Relaxed structures from a DFT study of interstitial Ti at the Frank partial of interstitial type in Si (Fd-3m)

They can include metastable forms and reference structures, such as a clean host or a free molecule. Learned potentials proposed many of the starting structures, and made any amorphous part.

The defect in the dipole's cell (Si624Ti, charge +1, net moment 1 μB), relaxed in r2SCAN:
625
Lattice="20.0514 -20.3168 -0.0005 20.2121 20.3168 -0.0013 0 0 15.3992" pbc="T T T"
Si 25.358 -12.402 0.019
Si 18.644 -9.764 0.017
Si 14.135 -9.133 0.002
Si 20.891 -9.025 0.037
Si 14.14 -6.749 0.041
Si 28.011 3.071 0.043
Si 25.571 6.797 0.029
Si 18.801 9.02 0.037
Si 25.585 9.192 -0.002
Si 21.049 9.77 0.014
Si 14.337 12.396 0.021
Si 25.37 -10.061 0.056
Si 27.655 -9.538 0.099
Si 27.649 -7.159 0.112
Si 20.904 -6.68 0.076
Si 29.919 -6.604 0.12
Si 23.178 -6.011 0.095
Si 16.373 -5.889 0.065
Si 29.942 -4.22 0.146
Si 23.201 -3.647 0.132
Si 16.381 -3.512 0.115
Si 25.477 -2.976 0.149
Si 11.798 -2.805 0.119
Si 18.658 -2.737 0.124
Si 21.04 2.747 0.121
Si 23.321 3.53 0.107
Si 16.454 3.603 0.136
Si 23.339 5.913 0.06
Si 16.499 5.979 0.097
Si 9.779 6.556 0.13
Si 18.778 6.668 0.074
Si 12.044 7.134 0.117
Si 12.042 9.514 0.099
Si 14.324 10.052 0.057
Si 25.359 -0.586 0.237
Si 18.704 -0.366 0.187
Si 20.977 0.376 0.184
Si 14.167 2.894 0.165
Si 9.758 4.16 0.175
Si 14.173 0.474 0.277
Si 11.912 -0.292 0.425
Si 27.588 0.045 0.397
Si 8.294 -1.334 1.472
Si 31.428 1.407 1.549
Si 6.006 -1.133 1.598
Si 33.708 1.143 1.641
Si 35.838 -1.946 1.746
Si 33.723 -1.122 1.667
Si 5.947 1.127 1.656
Si 3.837 1.955 1.742
Si 37.805 1.984 1.743
Si 22.079 18.35 1.735
Si 19.739 -19.147 1.757
Si 17.563 -15.991 1.841
Si 6.382 -4.759 1.841
Si 8.501 -3.628 1.84
Si 31.211 3.745 1.828
Si 33.345 4.826 1.844
Si 22.126 16.009 1.836
Si 19.931 19.159 1.756
Si 24.117 -16.063 1.871
Si 19.758 -15.204 1.858
Si 26.443 -13.257 1.944
Si 13.098 -13.166 1.869
Si 19.755 -12.874 1.899
Si 15.282 -12.213 1.89
Si 21.989 -12.151 1.92
Si 15.28 -9.857 1.926
Si 10.818 -9.547 1.891
Si 17.507 -9.013 1.947
Si 10.856 -7.173 1.888
Si 33.327 -4.738 1.902
Si 35.62 -4.248 1.873
Ti 28.852 1.483 1.89
Si 6.362 4.735 1.899
Si 28.867 7.262 1.879
Si 22.198 9.031 1.942
Si 28.89 9.633 1.89
Si 24.425 9.894 1.92
Si 17.705 12.153 1.919
Si 24.431 12.251 1.884
Si 19.938 12.883 1.896
Si 26.612 13.233 1.864
Si 13.252 13.251 1.946
Si 19.933 15.215 1.856
Si 28.741 -10.451 2.029
Si 22.006 -9.818 1.96
Si 24.283 -9.199 1.984
Si 31.004 -7.514 2.039
Si 24.297 -6.84 2.018
Si 17.517 -6.652 1.987
Si 26.58 -6.234 2.043
Si 12.98 -6.018 1.97
Si 19.778 -5.886 2.006
Si 12.965 -3.585 2.035
Si 19.804 -3.522 2.046
Si 15.227 -2.732 2.048
Si 24.49 2.733 2.024
Si 19.888 3.529 2.042
Si 26.74 3.648 1.988
Si 19.921 5.892 2.002
Si 26.751 6.087 1.957
Si 13.111 6.203 2.045
Si 22.185 6.669 1.98
Si 15.391 6.825 2.019
Si 8.696 7.488 2.04
Si 15.412 9.188 1.984
Si 17.686 9.818 1.959
Si 10.958 10.427 2.029
Si 26.598 -3.832 2.077
Si 28.908 -3.299 2.126
Si 22.091 -2.801 2.063
Si 22.105 -0.42 2.121
Si 17.568 0.422 2.12
Si 17.598 2.798 2.063
Si 10.793 3.155 2.135
Si 13.072 3.797 2.08
Si 15.302 -0.338 2.175
Si 24.369 0.331 2.162
Si 10.874 0.719 2.425
Si 28.886 -0.957 2.594
Si 8.821 -0.066 3.335
Si 30.879 0.077 3.433
Si 5.028 -1.923 3.545
Si 32.559 -1.593 3.6
Si 7.147 1.597 3.576
Si 34.656 1.959 3.588
Si 20.751 -18.343 3.687
Si 2.872 -1.157 3.651
Si 36.832 -1.141 3.674
Si 2.837 1.155 3.667
Si 36.807 1.172 3.661
Si 18.919 18.355 3.685
Si 20.831 -16.002 3.779
Si 23.049 -15.266 3.799
Si 16.479 -15.218 3.774
Si 23.079 -12.954 3.842
Si 16.439 -12.897 3.813
Si 18.651 -12.096 3.829
Si 11.967 -10.196 3.819
Si 9.706 -6.526 3.804
Si 5.177 -4.211 3.756
Si 9.724 -4.138 3.789
Si 32.244 -3.883 3.825
Si 7.445 3.88 3.82
Si 30 4.26 3.786
Si 34.521 4.251 3.766
Si 30.019 6.637 3.802
Si 32.152 7.764 3.801
Si 25.585 9.191 3.847
Si 27.74 10.27 3.817
Si 21.051 12.111 3.824
Si 27.783 12.632 3.796
Si 23.262 12.923 3.806
Si 16.614 12.957 3.842
Si 23.223 15.244 3.766
Si 16.641 15.271 3.801
Si 18.856 16.012 3.777
Si 25.359 -12.401 3.87
Si 25.372 -10.059 3.908
Si 18.65 -9.757 3.869
Si 14.127 -9.145 3.855
Si 20.898 -9.015 3.889
Si 14.137 -6.757 3.893
Si 20.917 -6.666 3.927
Si 23.195 -5.988 3.947
Si 16.37 -5.892 3.917
Si 27.948 2.915 3.936
Si 23.331 3.524 3.945
Si 23.342 5.908 3.903
Si 16.499 5.979 3.946
Si 18.778 6.668 3.923
Si 25.575 6.796 3.88
Si 18.801 9.02 3.886
Si 21.049 9.77 3.863
Si 14.324 10.052 3.908
Si 14.336 12.396 3.873
Si 27.658 -9.535 3.951
Si 27.654 -7.155 3.968
Si 29.926 -6.599 3.989
Si 29.941 -4.215 4.047
Si 23.229 -3.615 3.984
Si 16.38 -3.514 3.966
Si 25.515 -2.919 4.012
Si 11.797 -2.805 3.97
Si 18.657 -2.738 3.976
Si 18.703 -0.367 4.039
Si 20.977 0.374 4.038
Si 21.045 2.746 3.966
Si 14.168 2.893 4.015
Si 16.455 3.604 3.986
Si 9.758 4.161 4.025
Si 9.779 6.556 3.98
Si 12.044 7.135 3.967
Si 12.041 9.514 3.952
Si 25.504 -0.506 4.102
Si 14.173 0.474 4.127
Si 11.911 -0.292 4.275
Si 27.775 0.189 4.282
Si 8.291 -1.334 5.323
Si 6.003 -1.133 5.449
Si 31.4 1.37 5.391
Si 33.734 -1.107 5.54
Si 5.945 1.128 5.507
Si 33.684 1.155 5.488
Si 19.74 -19.147 5.609
Si 35.842 -1.947 5.603
Si 3.834 1.955 5.594
Si 37.806 1.983 5.599
Si 22.078 18.351 5.585
Si 19.93 19.159 5.607
Si 24.118 -16.064 5.721
Si 17.565 -15.991 5.694
Si 19.76 -15.202 5.709
Si 13.091 -13.189 5.724
Si 15.274 -12.221 5.742
Si 10.812 -9.557 5.742
Si 10.855 -7.181 5.738
Si 6.38 -4.758 5.691
Si 35.623 -4.248 5.724
Si 8.499 -3.627 5.69
Si 31.193 3.674 5.691
Si 6.362 4.736 5.749
Si 33.314 4.801 5.696
Si 28.847 7.234 5.738
Si 28.888 9.613 5.74
Si 24.43 12.251 5.734
Si 19.938 12.883 5.746
Si 26.61 13.235 5.716
Si 19.933 15.215 5.706
Si 22.125 16.01 5.685
Si 26.443 -13.257 5.794
Si 19.758 -12.871 5.75
Si 21.992 -12.147 5.77
Si 15.277 -9.864 5.777
Si 22.012 -9.812 5.81
Si 24.287 -9.189 5.834
Si 17.505 -9.014 5.797
Si 17.518 -6.653 5.837
Si 12.977 -6.022 5.821
Si 33.329 -4.735 5.756
Si 19.923 5.892 5.85
Si 26.736 6.047 5.801
Si 22.187 6.665 5.826
Si 22.199 9.029 5.79
Si 15.412 9.188 5.834
Si 17.686 9.817 5.808
Si 24.424 9.893 5.769
Si 17.705 12.153 5.769
Si 13.252 13.254 5.798
Si 28.742 -10.45 5.88
Si 31.006 -7.516 5.899
Si 24.307 -6.827 5.868
Si 26.588 -6.213 5.894
Si 19.78 -5.884 5.855
Si 26.622 -3.805 5.929
Si 12.964 -3.588 5.885
Si 19.809 -3.52 5.895
Si 22.098 -2.795 5.912
Si 15.225 -2.733 5.898
Si 24.475 2.732 5.878
Si 17.601 2.798 5.912
Si 19.892 3.528 5.889
Si 26.736 3.595 5.873
Si 13.073 3.797 5.93
Si 13.112 6.202 5.895
Si 15.391 6.825 5.868
Si 8.696 7.488 5.89
Si 10.959 10.426 5.883
Si 28.901 -3.167 5.987
Si 22.127 -0.418 5.962
Si 15.301 -0.339 6.025
Si 24.399 0.337 6.008
Si 17.567 0.422 5.97
Si 10.793 3.155 5.984
Si 28.829 -0.729 6.301
Si 10.873 0.719 6.274
Si 8.82 -0.064 7.184
Si 30.859 0.082 7.237
Si 5.024 -1.92 7.396
Si 7.146 1.597 7.426
Si 34.651 1.948 7.434
Si 20.747 -18.343 7.541
Si 32.53 -1.585 7.456
Si 2.867 -1.157 7.503
Si 36.834 -1.141 7.53
Si 2.834 1.155 7.52
Si 36.803 1.172 7.515
Si 18.92 18.354 7.538
Si 20.832 -16.002 7.629
Si 23.049 -15.265 7.649
Si 16.471 -15.221 7.622
Si 5.175 -4.208 7.606
Si 9.723 -4.14 7.638
Si 29.969 4.183 7.638
Si 34.513 4.24 7.612
Si 32.128 7.735 7.648
Si 27.783 12.627 7.643
Si 23.221 15.246 7.615
Si 18.856 16.011 7.627
Si 23.081 -12.952 7.692
Si 16.438 -12.9 7.662
Si 25.36 -12.398 7.719
Si 18.65 -12.096 7.678
Si 11.958 -10.218 7.667
Si 18.652 -9.756 7.718
Si 14.119 -9.156 7.704
Si 20.9 -9.011 7.738
Si 14.133 -6.765 7.742
Si 9.705 -6.529 7.652
Si 32.244 -3.875 7.676
Si 7.445 3.88 7.67
Si 29.994 6.575 7.652
Si 25.572 6.784 7.727
Si 18.801 9.019 7.736
Si 25.585 9.181 7.693
Si 21.049 9.769 7.712
Si 27.74 10.263 7.664
Si 21.05 12.11 7.674
Si 14.338 12.397 7.723
Si 23.26 12.925 7.654
Si 16.615 12.957 7.693
Si 16.642 15.271 7.652
Si 25.374 -10.056 7.756
Si 27.659 -9.529 7.8
Si 27.654 -7.148 7.815
Si 20.922 -6.661 7.776
Si 29.919 -6.57 7.831
Si 23.201 -5.976 7.796
Si 16.368 -5.896 7.765
Si 23.241 -3.6 7.834
Si 16.38 -3.517 7.815
Si 11.796 -2.806 7.819
Si 18.658 -2.739 7.824
Si 21.044 2.747 7.817
Si 27.912 2.819 7.81
Si 23.326 3.527 7.803
Si 16.456 3.604 7.835
Si 23.337 5.908 7.755
Si 16.5 5.979 7.796
Si 9.78 6.555 7.83
Si 18.779 6.668 7.772
Si 12.045 7.132 7.817
Si 12.043 9.511 7.802
Si 14.324 10.052 7.758
Si 29.934 -4.172 7.877
Si 25.528 -2.894 7.861
Si 18.71 -0.367 7.884
Si 20.987 0.374 7.88
Si 14.169 2.893 7.864
Si 9.758 4.16 7.875
Si 25.521 -0.472 7.968
Si 14.171 0.473 7.976
Si 11.91 -0.293 8.124
Si 27.779 0.299 8.136
Si 8.293 -1.333 9.17
Si 31.375 1.361 9.224
Si 6.005 -1.133 9.297
Si 33.662 1.152 9.332
Si 33.725 -1.11 9.388
Si 5.946 1.128 9.357
Si 3.835 1.955 9.444
Si 22.074 18.35 9.439
Si 19.733 -19.148 9.463
Si 17.563 -15.993 9.54
Si 6.38 -4.757 9.538
Si 8.499 -3.626 9.538
Si 35.833 -1.945 9.455
Si 37.798 1.981 9.454
Si 31.193 3.665 9.54
Si 33.311 4.797 9.543
Si 22.125 16.009 9.536
Si 19.924 19.158 9.463
Si 24.118 -16.064 9.571
Si 19.758 -15.203 9.557
Si 26.444 -13.257 9.643
Si 13.087 -13.194 9.568
Si 19.759 -12.872 9.598
Si 15.27 -12.223 9.588
Si 21.992 -12.147 9.619
Si 15.276 -9.866 9.625
Si 10.81 -9.561 9.589
Si 17.504 -9.015 9.645
Si 10.854 -7.183 9.585
Si 33.328 -4.734 9.603
Si 35.622 -4.247 9.574
Si 6.362 4.736 9.598
Si 28.842 7.228 9.583
Si 22.198 9.03 9.64
Si 28.888 9.607 9.586
Si 24.422 9.894 9.612
Si 17.705 12.153 9.621
Si 24.429 12.252 9.58
Si 19.938 12.883 9.597
Si 26.609 13.236 9.561
Si 13.251 13.256 9.647
Si 19.933 15.214 9.556
Si 28.742 -10.45 9.727
Si 22.012 -9.812 9.659
Si 24.287 -9.189 9.682
Si 31.003 -7.509 9.736
Si 24.306 -6.826 9.717
Si 17.518 -6.654 9.686
Si 26.587 -6.212 9.741
Si 12.976 -6.024 9.669
Si 19.78 -5.883 9.703
Si 12.964 -3.589 9.733
Si 19.809 -3.52 9.744
Si 15.225 -2.734 9.746
Si 24.475 2.744 9.739
Si 19.891 3.528 9.74
Si 26.733 3.611 9.719
Si 19.922 5.892 9.7
Si 26.726 6.053 9.661
Si 13.113 6.2 9.745
Si 22.185 6.666 9.678
Si 15.392 6.825 9.718
Si 8.696 7.489 9.739
Si 15.413 9.188 9.685
Si 17.687 9.817 9.659
Si 10.958 10.43 9.727
Si 26.621 -3.804 9.775
Si 28.899 -3.16 9.835
Si 22.096 -2.792 9.76
Si 22.119 -0.415 9.814
Si 17.566 0.422 9.814
Si 17.601 2.798 9.761
Si 10.793 3.155 9.834
Si 13.074 3.796 9.78
Si 15.3 -0.34 9.871
Si 24.384 0.348 9.859
Si 28.811 -0.717 10.143
Si 10.874 0.719 10.124
Si 8.822 -0.066 11.034
Si 30.841 0.09 11.09
Si 5.028 -1.922 11.245
Si 32.513 -1.58 11.304
Si 7.148 1.597 11.275
Si 34.625 1.944 11.284
Si 20.748 -18.343 11.39
Si 2.873 -1.158 11.351
Si 36.818 -1.142 11.386
Si 2.835 1.154 11.369
Si 36.782 1.172 11.368
Si 18.908 18.355 11.394
Si 20.831 -16.002 11.477
Si 23.048 -15.266 11.498
Si 16.472 -15.222 11.469
Si 23.079 -12.954 11.541
Si 16.438 -12.9 11.507
Si 18.65 -12.097 11.525
Si 11.958 -10.215 11.514
Si 9.705 -6.525 11.498
Si 5.177 -4.211 11.455
Si 9.724 -4.138 11.485
Si 32.244 -3.873 11.524
Si 7.446 3.88 11.52
Si 29.97 4.188 11.483
Si 34.516 4.24 11.456
Si 29.995 6.581 11.497
Si 32.129 7.739 11.493
Si 25.58 9.198 11.541
Si 27.737 10.273 11.505
Si 21.051 12.11 11.524
Si 27.782 12.634 11.488
Si 23.262 12.921 11.504
Si 16.613 12.958 11.543
Si 23.223 15.243 11.465
Si 16.64 15.273 11.502
Si 18.855 16.012 11.478
Si 25.359 -12.4 11.568
Si 25.372 -10.059 11.604
Si 18.651 -9.757 11.566
Si 27.657 -9.535 11.648
Si 14.119 -9.154 11.551
Si 20.899 -9.013 11.586
Si 14.133 -6.764 11.59
Si 20.919 -6.663 11.625
Si 23.197 -5.98 11.644
Si 16.367 -5.896 11.614
Si 23.335 5.913 11.609
Si 16.5 5.979 11.646
Si 18.779 6.668 11.623
Si 25.562 6.808 11.573
Si 18.801 9.019 11.586
Si 12.042 9.513 11.647
Si 21.049 9.769 11.563
Si 14.323 10.054 11.608
Si 14.336 12.398 11.573
Si 27.652 -7.155 11.66
Si 29.918 -6.583 11.672
Si 29.936 -4.193 11.709
Si 23.235 -3.605 11.682
Si 16.378 -3.517 11.664
Si 25.521 -2.902 11.705
Si 11.797 -2.805 11.667
Si 18.655 -2.74 11.671
Si 18.698 -0.368 11.731
Si 20.969 0.375 11.725
Si 21.042 2.748 11.671
Si 27.906 2.83 11.654
Si 14.168 2.893 11.714
Si 23.325 3.529 11.661
Si 16.456 3.603 11.684
Si 9.759 4.16 11.725
Si 9.78 6.555 11.679
Si 12.045 7.133 11.665
Si 25.502 -0.48 11.81
Si 14.174 0.474 11.825
Si 11.912 -0.292 11.973
Si 27.751 0.297 11.984
Si 8.294 -1.334 13.021
Si 6.006 -1.133 13.147
Si 31.334 1.373 13.1
Si 33.686 -1.104 13.248
Si 5.948 1.127 13.206
Si 33.626 1.157 13.185
Si 19.733 -19.147 13.311
Si 35.804 -1.938 13.312
Si 3.837 1.955 13.292
Si 37.797 1.982 13.297
Si 22.081 18.349 13.285
Si 19.933 19.159 13.306
Si 24.117 -16.064 13.42
Si 17.563 -15.993 13.388
Si 19.758 -15.204 13.406
Si 13.097 -13.182 13.41
Si 19.755 -12.874 13.447
Si 15.277 -12.218 13.434
Si 10.811 -9.55 13.435
Si 10.854 -7.176 13.433
Si 6.382 -4.759 13.389
Si 35.619 -4.244 13.423
Si 8.5 -3.628 13.388
Si 31.2 3.694 13.387
Si 6.362 4.735 13.448
Si 33.32 4.808 13.385
Si 28.844 7.254 13.422
Si 28.884 9.626 13.427
Si 24.431 12.252 13.434
Si 19.939 12.883 13.446
Si 26.611 13.234 13.412
Si 19.933 15.214 13.405
Si 22.126 16.008 13.385
Si 26.443 -13.258 13.493
Si 21.99 -12.15 13.468
Si 15.278 -9.862 13.472
Si 22.007 -9.817 13.508
Si 24.283 -9.197 13.531
Si 17.505 -9.015 13.493
Si 17.516 -6.654 13.534
Si 12.978 -6.02 13.518
Si 33.327 -4.731 13.452
Si 26.732 3.651 13.543
Si 26.723 6.081 13.496
Si 22.184 6.669 13.531
Si 22.198 9.032 13.492
Si 15.412 9.187 13.533
Si 17.687 9.817 13.508
Si 24.424 9.894 13.468
Si 17.706 12.153 13.469
Si 13.249 13.257 13.498
Si 28.741 -10.451 13.577
Si 31.003 -7.518 13.579
Si 24.298 -6.836 13.565
Si 26.581 -6.229 13.588
Si 19.777 -5.887 13.552
Si 26.609 -3.825 13.615
Si 12.965 -3.586 13.582
Si 19.803 -3.523 13.592
Si 22.088 -2.8 13.608
Si 15.226 -2.733 13.596
Si 24.479 2.739 13.597
Si 17.598 2.798 13.612
Si 19.888 3.529 13.592
Si 13.073 3.797 13.629
Si 19.922 5.893 13.552
Si 13.112 6.202 13.594
Si 15.392 6.824 13.568
Si 8.695 7.488 13.589
Si 10.958 10.425 13.575
Si 28.899 -3.211 13.661
Si 22.092 -0.42 13.655
Si 15.301 -0.339 13.723
Si 24.348 0.335 13.686
Si 17.567 0.422 13.668
Si 10.793 3.155 13.684
Si 28.769 -0.795 13.975
Si 10.875 0.719 13.973
Si 8.822 -0.066 14.884
Si 30.758 0.094 14.963
Si 5.029 -1.923 15.095
Si 7.149 1.597 15.125
Si 34.632 1.955 15.114
Si 20.752 -18.343 15.236
Si 32.469 -1.567 15.169
Si 2.873 -1.158 15.2
Si 36.834 -1.141 15.221
Si 2.838 1.154 15.217
Si 36.789 1.173 15.214
Si 18.921 18.354 15.234
Si 20.831 -16.002 15.327
Si 23.048 -15.266 15.348
Si 16.476 -15.221 15.319
Si 5.178 -4.211 15.306
Si 9.725 -4.139 15.337
Si 34.518 4.248 15.302
Si 30.03 4.361 15.315
Si 30.049 6.701 15.335
Si 32.173 7.799 15.338
Si 27.784 12.631 15.342
Si 23.223 15.244 15.316
Si 16.64 15.272 15.349
Si 18.855 16.011 15.326
Si 23.078 -12.954 15.391
Si 16.435 -12.9 15.358
Si 18.647 -12.101 15.376
Si 11.977 -10.173 15.363
Si 9.707 -6.527 15.35
Si 32.243 -3.873 15.377
Si 7.445 3.88 15.369
Si 27.742 10.268 15.36
Si 21.051 12.111 15.374
Si 23.262 12.923 15.355
Si 16.614 12.958 15.391
